Relaxed structures from a DFT study of the gas-phase oxidative addition Co(CO)2(NO) + CH4 → CoH(CH3)(CO)2(NO)

They can include metastable forms and fragments. Learned potentials proposed many of the starting structures.

A free molecule (3 C, 1 Co, 4 H, 1 N and 3 O atoms, singlet), relaxed in ωB97X-D3(BJ):
12
pbc="F F F"
Co -0.156 0.272 0.552
C 0.233 -0.943 -1.027
H -0.69 -1.467 -1.317
H 0.608 -0.383 -1.896
H 0.989 -1.687 -0.734
C -1.179 1.345 -0.509
O -1.834 1.996 -1.168
C 1.515 0.99 0.427
O 2.565 1.417 0.361
H -0.395 1.29 1.627
N -0.656 -0.981 1.513
O -1 -1.849 2.171
